Relaxed structures: F-43m TmNiSb(100) on Fd-3m Ge(100)

4 cells of TmNiSb(100) on 5 of Ge(100), with [01-1] along [01-3]; the film is strained by +1.5% and +1.5% in the plane and −0.5% along its normal. The learned potential PET-MAD placed the film on the substrate, for up to three pairs of terminations. DFT then relaxed up to 6 Å on each side of the interface, with the rest of the substrate held and the rest of the film rigid, and the same atoms of each slab alone.

The interface (80 Ge, 10 H, 32 Ni, 32 Sb and 32 Tm atoms), relaxed in r2SCAN+rVV10:
186
Lattice="4.0008 8.0016 0 -8.0016 4.0008 0 0 0 61.44" pbc="T T F"
H -2.807 2.016 6.804
H -1.188 2.007 6.809
H -6.807 6.016 6.804
H -5.189 6.008 6.809
H -2.807 6.016 6.804
H -1.188 6.008 6.809
H 1.194 6.016 6.804
H 2.812 6.008 6.809
H -2.807 10.017 6.804
H -1.188 10.009 6.809
Ge -3.996 2.009 7.748
Ge 0.005 2.009 7.748
Ge -3.996 6.01 7.748
Ge 0.005 6.01 7.748
Ge -3.996 10.011 7.748
Ge 0.003 0.008 9.126
Ge -3.997 4.009 9.126
Ge 0.003 4.009 9.126
Ge -3.997 8.01 9.126
Ge 0.003 8.01 9.126
Ge -5.998 4.005 10.535
Ge -1.997 4.005 10.535
Ge 2.004 4.005 10.535
Ge -1.997 8.006 10.535
Ge 2.004 8.006 10.535
Ge -1.999 2.005 11.956
Ge -6 6.005 11.956
Ge -1.999 6.005 11.956
Ge 2.001 6.005 11.956
Ge -2 10.006 11.956
Ge -4.001 2 13.372
Ge 0 2 13.372
Ge -4.001 6.001 13.372
Ge 0 6.001 13.372
Ge -4.001 10.002 13.372
Ge 0 0 14.787
Ge -4.001 4.001 14.787
Ge 0 4.001 14.787
Ge -4.001 8.002 14.787
Ge 0 8.002 14.787
Ge -6.001 4.001 16.201
Ge -2 4.001 16.201
Ge 2 4.001 16.201
Ge -2 8.002 16.201
Ge 2 8.002 16.201
Ge -2 2 17.616
Ge -6.001 6.001 17.616
Ge -2 6.001 17.616
Ge 2 6.001 17.616
Ge -2 10.002 17.616
Ge -4.001 2 19.03
Ge 0 2 19.03
Ge -4.001 6.001 19.03
Ge 0 6.001 19.03
Ge -4.001 10.002 19.03
Ge 0 0 20.445
Ge -4.001 4.001 20.445
Ge 0 4.001 20.445
Ge -4.001 8.002 20.445
Ge 0 8.002 20.445
Ge -6.001 4.001 21.859
Ge -2 4.001 21.859
Ge 2 4.001 21.859
Ge -2 8.002 21.859
Ge 2 8.002 21.859
Ge -2 2 23.274
Ge -6.001 6.001 23.274
Ge -2 6.001 23.274
Ge 2 6.001 23.274
Ge -2 10.002 23.274
Ge 0.016 2.018 24.705
Ge -4 6.023 24.693
Ge -0.015 5.956 24.692
Ge 0.002 9.937 24.681
Ge -4.001 10.082 24.685
Ge -4.006 3.966 26.043
Ge -0.018 7.927 26.119
Ge -4.003 8.077 26.07
Ge 0.005 0.06 26.167
Ge -0.001 3.991 26.175
Ge -5.954 4.001 27.542
Ge -2.019 8.029 27.52
Ge -2.062 3.913 27.554
Ge 1.97 7.979 27.566
Ge -5.956 8.089 27.574
Ge -2.573 5.99 28.726
Ge -5.396 6.036 28.765
Ge -2.844 1.948 28.915
Ge 2.752 6.055 29.002
Ge -1.708 10.005 29.023
Ni 2.027 8.053 30.045
Ni -3.946 6.014 30.488
Tm -3.717 10.882 31.414
Tm -1.757 4.894 31.52
Tm -6.131 7.131 31.522
Tm -0.132 9.141 31.473
Sb -0.958 1.887 31.555
Sb 1.093 6.141 31.559
Sb -4.871 4.116 31.72
Sb -2.987 7.91 31.707
Ni -2.922 2.986 33.147
Ni -6.93 4.983 33.134
Ni -0.932 7.03 33.135
Ni -4.929 9.048 33.13
Sb -1.912 5.001 34.648
Sb -5.939 7.018 34.646
Sb 0.071 9.008 34.649
Sb -3.923 11.014 34.634
Tm -0.928 1.994 34.673
Tm -4.927 4.004 34.718
Tm 1.08 6.024 34.673
Tm -2.928 8.017 34.712
Ni 0.075 4.009 36.214
Ni -3.926 6.01 36.214
Ni 2.076 8.01 36.214
Ni -1.925 10.011 36.214
Sb -0.925 2.009 37.764
Sb -4.926 4.009 37.764
Tm -1.925 5.01 37.764
Sb 1.075 6.01 37.764
Tm -5.926 7.01 37.764
Sb -2.925 8.01 37.764
Tm 0.075 9.01 37.764
Tm -3.926 11.011 37.764
Ni -2.925 3.009 39.314
Ni -6.926 5.01 39.314
Ni -0.925 7.01 39.314
Ni -4.926 9.01 39.314
Tm -0.925 2.009 40.864
Tm -4.926 4.009 40.864
Sb -1.925 5.01 40.864
Tm 1.075 6.01 40.864
Sb -5.926 7.01 40.864
Tm -2.925 8.01 40.864
Sb 0.075 9.01 40.864
Sb -3.926 11.011 40.864
Ni 0.075 4.009 42.414
Ni -3.926 6.01 42.414
Ni 2.076 8.01 42.414
Ni -1.925 10.011 42.414
Sb -0.925 2.009 43.964
Sb -4.926 4.009 43.964
Tm -1.925 5.01 43.964
Sb 1.075 6.01 43.964
Tm -5.926 7.01 43.964
Sb -2.925 8.01 43.964
Tm 0.075 9.01 43.964
Tm -3.926 11.011 43.964
Ni -2.925 3.009 45.514
Ni -6.926 5.01 45.514
Ni -0.925 7.01 45.514
Ni -4.926 9.01 45.514
Tm -0.925 2.009 47.064
Tm -4.926 4.009 47.064
Sb -1.925 5.01 47.064
Tm 1.075 6.01 47.064
Sb -5.926 7.01 47.064
Tm -2.925 8.01 47.064
Sb 0.075 9.01 47.064
Sb -3.926 11.011 47.064
Ni 0.075 4.009 48.614
Ni -3.926 6.01 48.614
Ni 2.076 8.01 48.614
Ni -1.925 10.011 48.614
Sb -0.925 2.002 50.197
Sb -4.92 4.018 50.196
Tm -1.917 5.008 50.195
Sb 1.082 6.018 50.196
Tm -5.928 7.016 50.195
Sb -2.925 8.004 50.197
Tm 0.073 9.016 50.195
Tm -3.917 11.009 50.195
Ni -2.922 3.012 51.755
Ni -6.923 5.013 51.754
Ni -0.921 7.013 51.754
Ni -4.922 9.013 51.755
Tm -0.957 1.936 53.328
Tm -4.88 4.093 53.324
Tm 1.121 6.093 53.324
Tm -2.958 7.938 53.328
Sb -1.911 5.011 53.37
Sb -5.93 7.019 53.37
Sb 0.072 9.02 53.37
Sb -3.911 11.012 53.37
Ni 0.076 4.013 54.489
Ni -1.925 10.014 54.489

The strained slab of F-43m TmNiSb(100) alone (32 Ni, 32 Sb and 32 Tm atoms), relaxed in r2SCAN+rVV10:
96
Lattice="4.0008 8.0016 0 -8.0016 4.0008 0 0 0 38.4" pbc="T T F"
Ni -3.912 6.019 7.31
Ni 2.089 8.02 7.31
Sb -0.904 2.036 8.312
Sb -4.922 4.002 8.312
Sb 1.08 6.002 8.312
Sb -2.904 8.037 8.312
Tm -1.846 4.986 8.404
Tm -5.98 7.053 8.404
Tm 0.022 9.053 8.404
Tm -3.847 10.987 8.404
Ni -2.912 3.019 9.947
Ni -6.913 5.019 9.947
Ni -0.912 7.019 9.947
Ni -4.913 9.02 9.947
Tm -0.917 2.009 11.448
Tm -4.907 4.029 11.448
Tm 1.094 6.029 11.449
Tm -2.917 8.01 11.448
Sb -1.905 5.015 11.463
Sb -5.919 7.023 11.463
Sb 0.082 9.023 11.463
Sb -3.905 11.017 11.463
Ni 0.089 4.019 13.001
Ni -3.911 6.019 13.001
Ni 2.09 8.019 13.001
Ni -1.911 10.02 13.001
Sb -0.911 2.018 14.551
Sb -4.912 4.019 14.551
Tm -1.911 5.019 14.551
Sb 1.09 6.019 14.551
Tm -5.912 7.019 14.551
Sb -2.911 8.02 14.551
Tm 0.089 9.02 14.551
Tm -3.911 11.02 14.551
Ni -2.911 3.018 16.101
Ni -6.912 5.019 16.101
Ni -0.911 7.019 16.101
Ni -4.912 9.02 16.101
Tm -0.911 2.018 17.651
Tm -4.912 4.019 17.651
Sb -1.911 5.019 17.651
Tm 1.09 6.019 17.651
Sb -5.912 7.019 17.651
Tm -2.911 8.02 17.651
Sb 0.089 9.02 17.651
Sb -3.911 11.02 17.651
Ni 0.089 4.019 19.201
Ni -3.911 6.019 19.201
Ni 2.09 8.019 19.201
Ni -1.911 10.02 19.201
Sb -0.911 2.018 20.751
Sb -4.912 4.019 20.751
Tm -1.911 5.019 20.751
Sb 1.09 6.019 20.751
Tm -5.912 7.019 20.751
Sb -2.911 8.02 20.751
Tm 0.089 9.02 20.751
Tm -3.911 11.02 20.751
Ni -2.911 3.018 22.301
Ni -6.912 5.019 22.301
Ni -0.911 7.019 22.301
Ni -4.912 9.02 22.301
Tm -0.911 2.018 23.851
Tm -4.912 4.019 23.851
Sb -1.911 5.019 23.851
Tm 1.09 6.019 23.851
Sb -5.912 7.019 23.851
Tm -2.911 8.02 23.851
Sb 0.089 9.02 23.851
Sb -3.911 11.02 23.851
Ni 0.089 4.019 25.401
Ni -3.911 6.019 25.401
Ni 2.09 8.019 25.401
Ni -1.911 10.02 25.401
Sb -0.911 2.012 26.984
Sb -4.905 4.027 26.983
Tm -1.903 5.017 26.982
Sb 1.096 6.028 26.983
Tm -5.914 7.025 26.981
Sb -2.911 8.013 26.984
Tm 0.087 9.025 26.981
Tm -3.903 11.019 26.982
Ni -2.908 3.021 28.542
Ni -6.909 5.022 28.54
Ni -0.907 7.023 28.54
Ni -4.908 9.022 28.542
Tm -0.943 1.946 30.115
Tm -4.866 4.102 30.111
Tm 1.135 6.102 30.111
Tm -2.944 7.947 30.115
Sb -1.897 5.02 30.156
Sb -5.915 7.029 30.157
Sb 0.086 9.029 30.157
Sb -3.897 11.021 30.156
Ni 0.09 4.022 31.276
Ni -1.911 10.023 31.276
